Relaxed point defects in Sn2Ti2Ga2O9 (Pbam)

Each is one defect in a periodic cell, named by the atoms that it adds and removes. Nearby atoms may have rearranged, and its site needn't be the most stable one. Unless it was free, the lattice is the bulk crystal's, which may come from another functional.

One interstitial Sn atom (Ga8O36Sn9Ti8, charge +2), loosely relaxed in r2SCAN:
61
Lattice="8.0308 0 5.9165 -8.0308 0 5.9165 0 -8.2849 5.9165" pbc="T T T"
Ga 1.126 -1.328 3.047
O 2.91 -0.737 3.068
Ti 0.083 -4.225 4.434
Ti 4.136 -0.062 4.395
O 1.052 -2.536 4.468
O -3.193 -1.839 4.464
Sn -2.605 -5.508 5.929
O 1.215 -4.805 5.926
O -1.083 -3.715 5.928
Sn 2.607 -2.748 5.925
Sn -1.679 -1.743 5.93
Sn 6.757 -1.256 5.929
O -5.247 -0.651 5.927
O 2.914 -0.486 5.926
O 2.839 -6.712 7.41
O -0.99 -5.876 7.386
Ti 0.084 -4.223 7.42
O 1.055 -2.536 7.385
O -7.05 -2.428 7.44
O -3.199 -1.842 7.39
O 5.193 -1.625 7.422
Ti 4.128 -0.062 7.453
O 4.123 -4.226 8.359
Ga 2.893 -5.477 8.8
O -6.929 -4.916 8.809
O -1.093 -3.452 8.826
Ga 1.129 -1.33 8.808
O 2.912 -0.741 8.791
Ga -1.179 -6.906 8.882
O 6.943 -3.444 8.947
Ga -2.869 -2.832 8.92
Ga 5.166 -2.83 8.853
O -2.907 -7.61 8.97
Ga -5.141 -5.483 8.967
O 1.106 -4.909 8.964
O -0.005 -8.233 9.274
O -3.923 -4.222 9.404
O 3.275 -6.475 10.317
Ti -0.029 -4.076 10.343
O 0.97 -2.426 10.334
Ti -4.092 -8.267 10.367
O -5.193 -6.715 10.357
O 7.031 -5.873 10.385
O -1.152 -5.788 10.416
O -2.836 -1.628 10.35
O -2.98 -7.698 11.843
O 5.227 -7.702 11.844
Sn -6.756 -7.066 11.838
Sn 1.949 -6.67 11.834
O 1.065 -4.67 11.844
O -1.244 -3.505 11.844
Sn 2.625 -2.786 11.842
Sn -0.678 -7.377 11.853
Sn -3.031 -4.962 11.854
Ti -4.096 -8.266 13.316
O -1.155 -5.779 13.277
Ti -0.027 -4.075 13.349
O 3.264 -6.482 13.363
O 0.004 -8.227 14.416
O -2.9 -7.62 14.714
Ga -1.175 -6.906 14.809

One interstitial Sn atom (Ga8O36Sn9Ti8, charge +3, atomic moments summing to 0.9 μB), loosely relaxed in r2SCAN:
61
Lattice="8.0308 0 5.9165 -8.0308 0 5.9165 0 -8.2849 5.9165" pbc="T T T"
Ga 1.125 -1.336 3.013
O 2.911 -0.766 3.012
Ti 0.075 -4.223 4.421
Ti 4.113 -0.074 4.357
O 0.992 -2.502 4.472
O -3.01 -1.765 4.465
Sn -2.636 -5.534 5.93
O 1.173 -4.783 5.927
O -1.118 -3.626 5.928
Sn 2.55 -2.684 5.923
Sn -1.572 -1.687 5.929
Sn 6.729 -1.249 5.928
O -5.202 -0.652 5.924
O 2.838 -0.456 5.928
O 2.904 -6.664 7.377
O -1 -5.848 7.364
Ti 0.076 -4.223 7.435
O -7.044 -2.473 7.427
O 0.994 -2.503 7.38
O -3.011 -1.768 7.39
O 5.162 -1.643 7.41
Ti 4.112 -0.072 7.49
O 4.129 -4.223 8.407
Ga -1.171 -6.913 8.834
Ga 2.89 -5.478 8.813
O -6.933 -4.905 8.842
Ga 1.131 -1.338 8.838
O 2.919 -0.771 8.843
O -2.926 -7.535 8.89
O 1.103 -4.9 8.929
O -1.09 -3.491 8.87
O 6.943 -3.486 8.902
Ga -2.851 -2.826 8.91
Ga 5.182 -2.822 8.861
Ga -5.143 -5.479 8.953
O -0.042 -8.266 9.27
O -3.919 -4.215 9.357
O 3.13 -6.509 10.332
O 0.981 -2.47 10.344
Ti -4.049 -8.244 10.383
O -5.133 -6.668 10.387
O -1.094 -5.884 10.422
O 7.026 -5.845 10.411
Ti -0.028 -4.105 10.356
O -2.871 -1.646 10.362
O 5.18 -7.72 11.843
O -2.848 -7.603 11.841
Sn -0.733 -7.369 11.846
Sn -6.715 -7.063 11.842
Sn 1.862 -6.771 11.839
O 1.109 -4.755 11.844
O -1.198 -3.546 11.846
Sn 2.615 -2.777 11.844
Sn -3.12 -4.975 11.859
Ti -4.049 -8.246 13.305
O -1.096 -5.885 13.269
Ti -0.025 -4.105 13.334
O 3.126 -6.512 13.351
O -0.03 -8.261 14.417
O -2.916 -7.543 14.796
Ga -1.165 -6.916 14.862

O in place of one Ga atom (Ga7O37Sn8Ti8, charge +1), loosely relaxed in r2SCAN:
60
Lattice="8.0308 0 5.9165 -8.0308 0 5.9165 0 -8.2849 5.9165" pbc="T T T"
Ga 1.106 -1.401 2.861
O 2.885 -0.818 2.878
O -0.121 -0.106 3.083
O -2.633 -1.408 4.313
Ti -0.169 -4.282 4.433
O 0.72 -2.448 4.379
Ti -3.93 -0.093 4.375
Sn -0.883 -1.329 5.603
Sn 2.645 -2.868 5.826
O 1.034 -4.825 5.871
O -1.21 -3.558 5.874
Sn 6.473 -1.421 5.92
O -4.992 -0.959 5.877
O 2.784 -0.698 5.946
Sn 2.14 -6.481 6.445
O 4.002 -5.247 7.178
O -1.137 -5.826 7.335
O -6.922 -2.587 7.317
O 1.039 -2.566 7.341
Ti -0.115 -4.206 7.407
O -2.852 -1.87 7.406
Ti -3.848 -0.446 7.418
Ti 3.961 -0.059 7.364
O 4.987 -1.654 7.506
O 3.82 -3.903 7.668
O -4.191 -4.145 8.468
Ga -1.23 -7.007 8.745
O -3.046 -7.467 8.813
O 0.888 -4.987 8.835
O 6.769 -3.533 8.79
Ga 1.132 -1.417 8.809
Ga -5.238 -5.567 8.893
O -7.044 -4.93 8.891
O -1.153 -3.47 8.897
O 0.04 -0.019 8.899
Ga -2.95 -2.93 8.962
Ga 4.934 -2.876 9.008
O 2.924 -0.831 8.99
Ti -0.002 -4.286 10.21
Ti 3.891 -8.209 10.309
O -1.197 -5.907 10.3
O 6.731 -5.809 10.307
O 0.939 -2.542 10.298
O 2.947 -6.733 10.427
O -3.06 -1.804 10.408
O -4.918 -6.494 10.486
O 3.898 -3.624 10.456
Sn 2.438 -2.911 11.606
O 5.076 -7.775 11.826
Sn 1.374 -7.007 11.809
Sn 5.142 -5.393 11.834
O 1.195 -4.665 11.809
O -3.038 -7.608 11.942
Sn -2.385 -5.681 11.909
O -1.338 -3.829 11.861
O -0.972 -5.963 13.315
O 2.791 -6.753 13.378
Ti -0.069 -4.172 13.38
O -2.97 -7.698 14.731
Ga -1.213 -7.055 14.835

O in place of one Ga atom (Ga7O37Sn8Ti8, charge -1), loosely relaxed in r2SCAN:
60
Lattice="8.0308 0 5.9165 -8.0308 0 5.9165 0 -8.2849 5.9165" pbc="T T T"
O -0.099 -0.107 2.782
Ga 1.142 -1.422 2.937
O 2.894 -0.776 3.017
Ti -0.005 -4.149 4.423
O 1.084 -2.526 4.447
O -2.744 -1.497 4.449
O -1.169 -3.535 5.834
O -5.161 -0.804 5.776
O 1.061 -4.828 5.866
Sn 2.653 -2.859 5.938
O 2.913 -0.676 5.929
Sn -1.502 -1.369 6.154
O 2.73 -6.886 7.242
O -3.311 -2.013 7.231
O -1.192 -5.778 7.326
Ti 4.024 -0.002 7.343
Ti -0.016 -4.23 7.407
O -6.709 -2.615 7.376
O 1.061 -2.548 7.391
O 5.112 -1.658 7.381
Ga -1.171 -6.923 8.813
O 0.865 -4.976 8.833
O -1.127 -3.348 8.842
O 7.148 -3.274 8.76
Ga 1.188 -1.392 8.846
O 2.979 -0.793 8.842
O -2.97 -7.501 8.851
Ga -5.212 -5.58 8.888
O -6.985 -4.991 8.882
Ga -2.961 -2.833 8.884
Ga 5.44 -2.591 8.916
O -4.005 -4.28 9.179
O 4.541 -4.118 9.551
O 3.267 -3.536 9.874
Ti -0.014 -4.186 10.219
Ti -4 -8.269 10.301
Ti 4.008 -8.217 10.287
O -1.135 -5.816 10.342
O 6.806 -5.734 10.259
O -2.926 -1.691 10.348
O -5.149 -6.727 10.351
O 1.025 -2.497 10.36
O 3.121 -6.674 10.463
Sn -6.817 -7.079 11.718
Sn 1.467 -6.969 11.696
Sn 5.238 -5.387 11.684
Sn 2.618 -2.849 11.719
O 5.176 -7.66 11.829
Sn -2.676 -5.459 11.82
O 1.246 -4.705 11.781
O -1.103 -3.592 11.845
Sn -1.367 -1.352 11.753
O -2.982 -7.676 11.852
Ti -4.22 -8.239 13.294
O 2.927 -6.663 13.296
O -1.02 -5.827 13.268
Ti 0.043 -4.234 13.258
O -2.913 -7.674 14.66
Ga -1.174 -6.963 14.749
O 0.101 -8.232 14.905

O in place of one Ga atom (Ga7O37Sn8Ti8, charge -3), loosely relaxed in r2SCAN:
60
Lattice="8.0308 0 5.9165 -8.0308 0 5.9165 0 -8.2849 5.9165" pbc="T T T"
Ga 1.134 -1.421 2.943
O 2.921 -0.848 2.962
O -0.043 -0.055 3.06
Ti -0.022 -4.14 4.41
O 1.115 -2.551 4.44
O -2.782 -1.52 4.445
O -5.118 -0.744 5.78
O 1.094 -4.825 5.871
O -1.163 -3.549 5.853
Sn 6.607 -1.346 5.862
Sn 2.668 -2.894 5.951
O 2.863 -0.708 5.969
Sn -1.376 -1.322 6.051
O 2.781 -6.863 7.277
O -1.055 -5.856 7.344
O -2.999 -1.737 7.346
Ti 0.013 -4.257 7.417
O 1.069 -2.552 7.383
O -6.944 -2.527 7.364
O 5.079 -1.677 7.405
Ti 4 -0.013 7.368
O -2.958 -7.507 8.825
O -1.112 -3.391 8.831
O 7.057 -3.293 8.843
Ga 1.163 -1.398 8.844
Ga -1.171 -6.931 8.857
Ga -5.194 -5.529 8.854
O -6.974 -4.95 8.851
O 0.897 -4.939 8.876
Ga -2.903 -2.775 8.865
Ga 5.247 -2.709 8.943
O 2.933 -0.756 8.873
O -0.021 -0.023 8.864
O -3.999 -4.205 9.042
O 3.461 -3.481 9.35
O 4.67 -4.442 9.461
Ti -3.988 -8.28 10.342
Ti 3.92 -8.217 10.315
O -5.095 -6.657 10.334
O 6.894 -5.781 10.302
Ti -0.012 -4.189 10.267
O 1.04 -2.516 10.335
O -1.172 -5.795 10.354
O -2.962 -1.707 10.377
O 2.903 -6.774 10.454
Sn 2.769 -2.977 11.598
Sn -6.719 -7.044 11.737
Sn 5.259 -5.362 11.678
O 5.109 -7.695 11.816
O -2.92 -7.648 11.848
Sn 1.335 -7.013 11.8
O 1.109 -4.793 11.793
O -1.159 -3.544 11.844
Sn -2.682 -5.429 11.88
Ti -4.159 -8.245 13.297
O 2.899 -6.67 13.304
O -1.091 -5.782 13.308
Ti 0.033 -4.11 13.268
O -2.969 -7.601 14.751
Ga -1.209 -6.939 14.754

O in place of one Ga atom (Ga7O37Sn8Ti8, charge -5), loosely relaxed in r2SCAN:
60
Lattice="8.0308 0 5.9165 -8.0308 0 5.9165 0 -8.2849 5.9165" pbc="T T T"
Ga 1.043 -1.336 2.961
O 2.872 -0.924 2.958
O -2.621 -1.378 4.311
Ti -0.086 -4.087 4.421
O 0.727 -2.424 4.417
Ti 3.882 -0.009 4.442
O -5.055 -0.808 5.775
O 1.065 -4.841 5.875
O -1.202 -3.563 5.926
Sn 2.839 -3.026 6.011
Sn -1.35 -1.335 6.032
O 2.951 -0.791 6.041
O 2.797 -6.897 7.267
O -2.995 -1.791 7.344
O -1.034 -5.809 7.37
O 1.191 -2.59 7.409
O -7.326 -2.416 7.425
Ti -4.151 -0.013 7.39
Ti 4.101 -0.002 7.367
Ti 0.057 -4.251 7.458
O 4.178 -3.756 7.49
O 5.368 -1.409 7.511
O 0.042 -8.14 8.903
O -3.015 -7.339 8.858
Ga -1.213 -6.864 8.875
Ga -5.209 -5.546 8.869
O -6.975 -4.858 8.876
O 0.989 -4.923 8.882
O -3.902 -4.314 8.866
O 6.792 -3.548 8.882
O -1.06 -3.366 8.868
Ga -2.877 -2.827 8.873
Ga 5.011 -2.815 8.869
Ga 1.26 -1.437 8.884
O 3.069 -0.886 8.879
O 0.076 -0.018 8.869
O -5.169 -6.706 10.325
O 6.841 -5.824 10.333
Ti 0.046 -4.251 10.301
O 4.181 -3.708 10.275
Ti -3.905 -8.284 10.377
O -1.056 -5.796 10.37
O 1.171 -2.584 10.356
O -2.984 -1.779 10.392
O 2.813 -6.88 10.472
Sn -6.743 -7.032 11.748
Sn 5.261 -5.284 11.714
Sn -1.36 -1.334 11.735
O 5.106 -7.701 11.757
O -1.214 -3.562 11.83
Sn 2.851 -3.022 11.756
O -2.926 -7.692 11.916
Sn 1.283 -7.043 11.886
O 1.045 -4.848 11.879
Sn -2.798 -5.275 11.98
O 2.842 -6.715 13.336
O -1.196 -5.816 13.341
Ti -0.089 -4.089 13.323
O -2.978 -7.666 14.787
Ga -1.22 -6.989 14.792

O in place of one Ga atom (Ga7O37Sn8Ti8, charge -2, atomic moments summing to 0.9 μB), loosely relaxed in r2SCAN:
60
Lattice="8.0308 0 5.9165 -8.0308 0 5.9165 0 -8.2849 5.9165" pbc="T T T"
Ga 1.147 -1.429 2.919
O -0.071 -0.085 2.863
O 2.917 -0.828 2.985
Ti 0.008 -4.152 4.426
O 1.112 -2.538 4.436
O -2.787 -1.532 4.448
Ti -4.008 -0.003 4.417
O -1.157 -3.537 5.843
O -5.126 -0.795 5.789
O 1.079 -4.828 5.881
Sn 2.664 -2.865 5.949
O 2.891 -0.689 5.958
Sn -1.402 -1.319 6.074
O 2.783 -6.881 7.255
O -1.175 -5.796 7.332
O -6.838 -2.58 7.346
O -3.049 -1.794 7.328
Ti -0.014 -4.23 7.423
O 1.064 -2.555 7.392
O 5.1 -1.657 7.39
O -2.963 -7.516 8.847
Ga -1.173 -6.926 8.827
O 0.853 -4.997 8.841
O -1.115 -3.365 8.849
O 7.117 -3.29 8.808
Ga -5.193 -5.544 8.878
O -6.973 -4.975 8.868
Ga -2.915 -2.779 8.885
Ga 5.395 -2.627 8.912
Ga 1.176 -1.406 8.853
O 2.948 -0.765 8.854
O 0.021 -0.01 8.914
O -4.006 -4.213 9.071
O 4.526 -4.2 9.399
O 3.237 -3.57 9.642
Ti -0.013 -4.207 10.243
Ti 3.953 -8.209 10.306
O -5.115 -6.689 10.348
O 6.862 -5.755 10.285
O -1.157 -5.821 10.35
O 1.022 -2.52 10.351
O -2.947 -1.691 10.382
O 2.971 -6.741 10.46
Sn 5.28 -5.384 11.694
Sn 2.68 -2.943 11.651
O -2.938 -7.671 11.847
O 5.136 -7.657 11.825
Sn -6.751 -7.063 11.751
Sn 1.385 -7.009 11.777
O 1.16 -4.772 11.778
O -1.133 -3.572 11.845
Sn -1.383 -1.345 11.756
Sn -2.676 -5.46 11.858
Ti -4.158 -8.253 13.308
Ti 4.016 -8.279 13.284
O 2.923 -6.654 13.303
O -1.062 -5.802 13.3
Ti 0.041 -4.172 13.262
O -2.947 -7.605 14.726
Ga -1.187 -6.953 14.761

O in place of one Ga atom (Ga7O37Sn8Ti8, charge -4, atomic moments summing to 0.8 μB), loosely relaxed in r2SCAN:
60
Lattice="8.0308 0 5.9165 -8.0308 0 5.9165 0 -8.2849 5.9165" pbc="T T T"
Ga 1.076 -1.361 2.94
O 2.891 -0.916 2.979
O -2.64 -1.394 4.311
Ti -0.081 -4.079 4.43
O 0.754 -2.442 4.401
Ti 3.891 0 4.448
O -5.071 -0.85 5.786
Sn -2.764 -5.314 5.859
O 1.048 -4.848 5.87
O -1.204 -3.562 5.926
Sn 2.867 -3.022 6.047
Sn -1.391 -1.344 6.042
O 2.97 -0.792 6.049
O 2.776 -6.92 7.258
O -3.048 -1.825 7.325
O -1.066 -5.802 7.377
Ti 0.054 -4.239 7.445
O 1.178 -2.584 7.406
O -7.103 -2.491 7.386
Ti -4.158 -0.019 7.412
Ti 4.109 -0.002 7.381
O 4.183 -3.754 7.538
O 5.374 -1.396 7.52
O 0.013 -8.209 8.843
O -3.979 -4.266 8.821
O 6.821 -3.492 8.842
Ga 1.251 -1.402 8.848
O -3.008 -7.337 8.888
Ga -1.195 -6.891 8.869
Ga -5.218 -5.562 8.887
O -6.997 -4.902 8.888
O 0.976 -4.931 8.87
O -1.072 -3.375 8.88
Ga -2.894 -2.826 8.878
Ga 5.016 -2.797 8.897
O 3.059 -0.874 8.884
O 0.058 -0.006 8.885
O -5.171 -6.716 10.344
O 6.79 -5.792 10.326
Ti 0.024 -4.268 10.282
O 4.091 -3.68 10.323
O 1.156 -2.555 10.332
Ti -3.905 -8.274 10.369
O -1.028 -5.825 10.383
O -2.977 -1.775 10.401
O 2.826 -6.871 10.464
Sn -6.769 -7.034 11.746
Sn 2.726 -2.945 11.664
Sn -1.367 -1.336 11.737
O 5.116 -7.679 11.769
O -1.181 -3.573 11.841
O -2.939 -7.704 11.915
Sn 1.317 -7.013 11.891
O 1.137 -4.777 11.855
Sn -2.765 -5.29 11.987
O 2.864 -6.71 13.342
O -1.158 -5.822 13.327
Ti -0.058 -4.106 13.335
O -2.973 -7.671 14.776
Ga -1.224 -6.974 14.799

O in place of one Ti atom (Ga8O37Sn8Ti7, charge -2), loosely relaxed in r2SCAN:
60
Lattice="8.0308 0 5.9165 -8.0308 0 5.9165 0 -8.2849 5.9165" pbc="T T T"
Ga 1.218 -1.405 2.972
O 3.004 -1.266 3.435
O -2.696 -1.551 4.356
Ti -0.095 -4.142 4.453
O 0.834 -2.431 4.503
Sn 2.585 -2.725 5.763
O 1.072 -4.727 5.903
O -1.191 -3.504 5.941
Sn -1.3 -1.176 5.935
O -4.854 -0.794 5.867
Sn -2.666 -5.479 5.982
Sn 6.674 -1.235 5.981
O 2.78 -0.586 6.006
O -4.178 -0.743 7.129
O -3.118 -1.765 7.202
O 3.121 -6.224 7.278
O -1.04 -5.779 7.37
Ti -0.024 -4.07 7.41
O -6.932 -2.541 7.416
O 1.101 -2.484 7.402
O 5.038 -1.669 7.358
Ti 3.929 -0.015 7.357
O -2.869 -7.486 8.732
Ga -1.087 -6.898 8.849
O -3.983 -4.214 8.81
O 6.894 -3.429 8.841
O -1.17 -3.305 8.826
O 0.165 -8.206 8.949
Ga -5.218 -5.523 8.886
Ga 2.82 -5.423 8.884
O -6.975 -4.88 8.924
O 1.016 -4.843 8.877
Ga -3.065 -2.687 8.944
Ga 5.153 -2.747 8.863
Ga 1.233 -1.365 8.905
O 3.014 -0.773 8.935
O 3.894 -3.992 9.19
Ti 4.057 -8.239 10.183
Ti -3.752 -8.203 10.275
O 2.834 -6.698 10.264
O -1.092 -5.723 10.288
Ti -0.184 -4.124 10.331
O -4.973 -6.615 10.381
O 6.931 -5.787 10.407
O 1.062 -2.49 10.369
O -2.783 -1.593 10.387
O -2.623 -7.58 11.551
Sn 2.611 -3.051 11.748
O 5.083 -7.673 11.831
Sn 1.31 -7.019 11.779
O 1.056 -4.778 11.809
O -1.13 -3.455 11.869
Sn -6.438 -6.875 11.972
Sn -2.905 -5.571 12.082
O 2.861 -6.652 13.32
Ti -0.036 -4.159 13.308
O -1.075 -5.805 13.357
O 0.125 -8.229 14.787
Ga -1.122 -6.934 14.843
O -2.87 -7.487 14.918

O in place of one Ti atom (Ga8O37Sn8Ti7, charge -4), loosely relaxed in r2SCAN:
60
Lattice="8.0308 0 5.9165 -8.0308 0 5.9165 0 -8.2849 5.9165" pbc="T T T"
Ga 1.331 -1.255 2.942
O -0.031 -0.023 3.004
O 3.144 -1.675 3.536
Ti 4.032 -0.016 4.055
O -2.947 -1.697 4.423
Ti -4.01 0 4.423
Ti 0.003 -4.06 4.453
O 0.888 -2.382 4.467
O -5.308 -0.662 5.575
Sn 2.668 -2.672 5.674
Sn -2.604 -5.507 5.921
O 1.123 -4.753 5.893
O -1.124 -3.538 5.917
Sn 6.733 -1.188 5.923
O 2.908 -0.542 5.867
Sn -5.098 -2.687 6.032
Sn -1.648 -1.265 6.153
O -3.235 -2.057 7.229
O 5.141 -1.626 7.337
O -1.018 -5.807 7.381
Ti 0.036 -4.106 7.375
O -6.824 -2.466 7.419
O 1.069 -2.467 7.356
O 2.664 -6.782 7.621
O 2.758 -8.101 8.308
O 3.004 -0.809 8.727
O -2.941 -7.489 8.764
O 4.052 -4.145 8.752
O -1.115 -3.381 8.816
O 6.967 -3.396 8.816
Ga 5.213 -2.756 8.817
Ga 1.222 -1.345 8.824
Ga -1.164 -6.896 8.896
Ga -5.167 -5.531 8.884
O -6.892 -4.82 8.891
O 1.076 -4.843 8.898
Ga -3.039 -2.753 8.918
Ga 2.836 -5.438 8.968
O -3.812 -4.384 9.124
O -5.12 -6.666 10.344
O -1.101 -5.728 10.342
Ti -0.038 -4.012 10.319
O 0.972 -2.448 10.283
O -2.648 -1.533 10.289
O 3.02 -6.564 10.408
O 6.984 -5.743 10.356
O -2.773 -7.666 11.553
Sn -6.693 -7.187 11.714
O 5.198 -7.668 11.778
Sn 1.413 -6.968 11.786
O 1.116 -4.755 11.803
Sn -2.61 -5.586 11.872
O -1.085 -3.45 11.859
Ti 4.05 -8.268 13.229
O 2.923 -6.615 13.291
O -0.939 -5.798 13.292
Ti 0.1 -4.092 13.274
O -2.797 -7.481 14.816
Ga -1.079 -6.878 14.795
O 0.248 -8.108 14.96

O in place of one Ti atom (Ga8O37Sn8Ti7, charge -6), loosely relaxed in r2SCAN:
60
Lattice="8.0308 0 5.9165 -8.0308 0 5.9165 0 -8.2849 5.9165" pbc="T T T"
Ga 1.113 -1.395 3.07
O 2.839 -0.784 3.134
O -0.153 -0.11 3.068
Ti 0.061 -4.175 4.535
O -3.011 -1.623 4.497
Ti -4.245 -0.002 4.464
O 1.082 -2.504 4.573
Sn -2.539 -5.546 5.945
O 2.926 -0.612 5.938
O 1.166 -4.749 5.991
O -1.093 -3.615 5.969
Sn 2.617 -2.747 6.047
O -5.099 -0.668 5.965
Sn -1.587 -1.058 6.089
Sn -4.901 -2.705 6.386
O 3.175 -6.287 7.318
O -3.056 -1.924 7.334
O 5.319 -1.639 7.388
Ti 4.107 -0.051 7.396
O -1.041 -5.823 7.455
Ti 0.041 -4.101 7.461
O -6.852 -2.534 7.539
O 1.08 -2.466 7.486
O -0.402 -0.336 8.597
O -4.103 -4.073 8.742
O 3.158 -1.1 8.677
O -2.975 -7.492 8.824
Ga 2.948 -5.463 8.93
O 1.167 -4.87 8.902
O -1.075 -3.462 8.913
Ga -2.805 -2.809 8.913
Ga 5.234 -2.698 8.93
Ga -1.201 -6.908 8.979
Ga -5.136 -5.568 8.966
O -6.872 -4.901 8.993
O 7.007 -3.39 8.974
Ga 1.21 -1.159 9.034
O 5.139 -7.373 9.074
O 4.167 -4.141 9.084
Ti 4.025 -8.28 10.148
O 0.985 -2.493 10.314
O 2.909 -6.623 10.397
O -0.924 -5.764 10.361
Ti 0.102 -4.131 10.443
O -2.876 -1.664 10.366
O 7.1 -5.889 10.456
O -4.632 -6.248 10.611
O -2.797 -7.649 11.593
O 5.209 -7.708 11.85
Sn -1.261 -1.285 11.768
Sn 1.389 -7.005 11.862
O 1.175 -4.823 11.92
O -1 -3.454 11.928
Sn -6.461 -7.179 12.055
Sn -3.129 -5.649 12.067
O 2.93 -6.705 13.391
Ti 0.033 -4.186 13.357
O -0.886 -5.812 13.464
Ga -1.096 -6.991 14.866
O 1.826 -7.848 15.861

O in place of one Ti atom (Ga8O37Sn8Ti7, charge -1, atomic moments summing to 0.8 μB), loosely relaxed in r2SCAN:
60
Lattice="8.0308 0 5.9165 -8.0308 0 5.9165 0 -8.2849 5.9165" pbc="T T T"
Ga 1.2 -1.39 2.998
O 3.008 -1.324 3.437
O -2.683 -1.549 4.37
Ti -0.105 -4.17 4.452
O 0.836 -2.461 4.508
Sn 2.6 -2.74 5.74
O 1.082 -4.734 5.901
O -1.186 -3.527 5.947
O -4.866 -0.789 5.853
Sn -2.658 -5.494 6.001
Sn -1.262 -1.199 5.954
Sn 6.65 -1.231 5.997
O 2.766 -0.602 5.997
O -4.186 -0.74 7.124
O 3.319 -6.019 7.219
O -3.123 -1.762 7.195
Ti 3.909 -0.017 7.347
O -1.038 -5.785 7.389
Ti -0.021 -4.089 7.414
O -6.995 -2.509 7.426
O 1.134 -2.521 7.411
O 5.007 -1.685 7.365
O -2.877 -7.505 8.729
O -3.97 -4.237 8.772
O -1.159 -3.3 8.818
Ga -1.107 -6.883 8.88
Ga -5.224 -5.528 8.875
Ga 2.861 -5.382 8.9
O -6.997 -4.905 8.892
O 1.01 -4.891 8.904
O 6.88 -3.456 8.851
Ga -3.099 -2.681 8.937
Ga 5.156 -2.743 8.874
Ga 1.216 -1.365 8.893
O 0.159 -8.179 9.039
O 2.993 -0.749 8.964
O 3.846 -3.91 9.299
Ti 4.058 -8.261 10.18
O 2.837 -6.713 10.214
Ti -3.747 -8.253 10.255
O -1.218 -5.681 10.336
Ti -0.175 -4.074 10.319
O -4.912 -6.556 10.413
O 6.95 -5.819 10.408
O 1.024 -2.477 10.372
O -2.776 -1.599 10.382
O -2.62 -7.614 11.561
Sn 1.313 -7.031 11.748
Sn 2.615 -3.055 11.726
O 5.066 -7.689 11.829
O 1.034 -4.767 11.804
O -1.182 -3.486 11.861
Sn -6.312 -6.808 12.002
Sn -2.769 -5.651 12.003
O 2.852 -6.664 13.313
O -1.17 -5.788 13.336
Ti -0.018 -4.11 13.307
O 0.124 -8.217 14.705
Ga -1.142 -6.948 14.834
O -2.88 -7.509 14.912

O in place of one Ti atom (Ga8O37Sn8Ti7, charge -5, atomic moments summing to 0.8 μB), loosely relaxed in r2SCAN:
60
Lattice="8.0308 0 5.9165 -8.0308 0 5.9165 0 -8.2849 5.9165" pbc="T T T"
Ga 1.085 -1.376 3.105
O 2.826 -0.812 3.097
O -0.127 -0.042 3.234
Ti 4.012 -0.036 4.211
Ti 0.049 -4.203 4.523
O 1.118 -2.571 4.546
O -3 -1.63 4.524
Ti -4.197 -0.005 4.466
Sn 6.73 -1.258 5.859
O 2.898 -0.648 5.935
Sn -2.54 -5.575 5.953
O 1.179 -4.779 5.974
O -1.085 -3.643 5.968
Sn 2.642 -2.807 6.039
O -5.044 -0.65 5.972
Sn -1.504 -1.115 6.097
Sn -4.823 -2.689 6.405
O 3.341 -6.151 7.283
O -3.011 -1.952 7.341
O 5.295 -1.658 7.398
Ti 4.087 -0.07 7.386
O -1.021 -5.852 7.478
Ti 0.051 -4.134 7.451
O -6.962 -2.495 7.543
O 1.112 -2.519 7.502
O -0.297 -0.205 8.48
O -4.181 -4.067 8.706
O 3.15 -1.103 8.715
O -2.978 -7.523 8.812
Ga 2.972 -5.449 8.935
O -6.949 -4.978 8.912
O -1.076 -3.469 8.88
Ga -2.829 -2.86 8.922
Ga -1.234 -6.885 9.028
Ga -5.177 -5.617 8.977
O 1.137 -4.921 8.97
O 6.998 -3.389 8.998
Ga 5.223 -2.698 8.952
Ga 1.234 -1.104 9.017
O 4.164 -4.129 9.209
O 0.907 -2.429 10.308
O 2.925 -6.648 10.376
O 7.082 -5.909 10.442
O -1.204 -5.673 10.428
Ti 0.088 -4.055 10.433
O -2.892 -1.704 10.366
O -4.504 -6.207 10.613
O -2.711 -7.689 11.6
O 5.185 -7.736 11.844
Sn 1.408 -7.031 11.84
O 1.109 -4.809 11.912
O -1.06 -3.439 11.913
Sn -2.868 -5.716 11.978
Sn -6.335 -7.132 12.097
Ti 0.029 -4.107 13.346
O 2.926 -6.728 13.374
O -1.171 -5.734 13.386
Ga -1.134 -6.941 14.815
O -2.885 -7.453 14.985
O 1.867 -7.758 15.886

O in place of one Sn atom (Ga8O37Sn7Ti8, charge -2), loosely relaxed in r2SCAN:
60
Lattice="8.0308 0 5.9165 -8.0308 0 5.9165 0 -8.2849 5.9165" pbc="T T T"
O -0.444 -0.5 1.484
Ga 0.992 -1.231 2.767
O 2.924 -0.709 2.91
O 1.01 -2.43 4.3
Ti 0.072 -4.134 4.398
O -2.858 -1.56 4.429
O 1.181 -4.655 5.831
Sn 2.628 -2.758 5.769
Sn -2.527 -5.453 5.907
O -1.11 -3.543 5.894
O -5.116 -0.577 5.859
O 2.848 -0.556 5.862
Sn -1.38 -1.282 5.959
Sn 6.361 -1.386 6.105
Ti 0.136 -4.204 7.306
O 3.215 -6.484 7.427
O -0.95 -5.81 7.363
O -6.791 -2.609 7.405
O 1.196 -2.508 7.369
O 4.854 -1.814 7.376
O -2.92 -1.539 7.379
O -2.809 -7.662 8.738
Ga -1.008 -7.124 8.683
O -4.007 -3.97 8.686
Ga -5.088 -5.393 8.82
O -6.913 -4.938 8.839
O 6.985 -3.362 8.796
O -0.997 -3.329 8.769
Ga -2.752 -2.697 8.805
O -0.107 -0.081 8.833
Ga 2.913 -5.453 8.908
O 1.125 -4.874 8.879
Ga 5.212 -2.766 8.935
Ga 1.149 -1.369 8.858
O 2.898 -0.63 8.894
O 4.026 -4.085 9.202
O 0.418 -7.923 9.565
Ti 3.99 -8.219 10.246
O -1.146 -5.704 10.24
Ti -4.022 -8.172 10.343
O -4.617 -6.429 10.264
O 6.974 -5.757 10.298
Ti -0.05 -4.155 10.27
O 1.074 -2.451 10.349
O 2.947 -6.636 10.364
O -2.834 -1.637 10.353
Sn 1.148 -7.149 11.555
Sn -2.791 -5.475 11.746
O 1.064 -4.782 11.737
Sn 2.679 -2.827 11.747
O 5.244 -7.823 11.824
O -2.837 -7.623 11.827
O -1.061 -3.335 11.818
Ti -4.134 -8.176 13.238
Ti 3.918 -8.172 13.329
O 3.06 -6.572 13.295
O -1.071 -5.754 13.266
Ti 0.066 -4.165 13.27
Ga -1.134 -6.891 14.743
O -2.913 -7.517 14.848
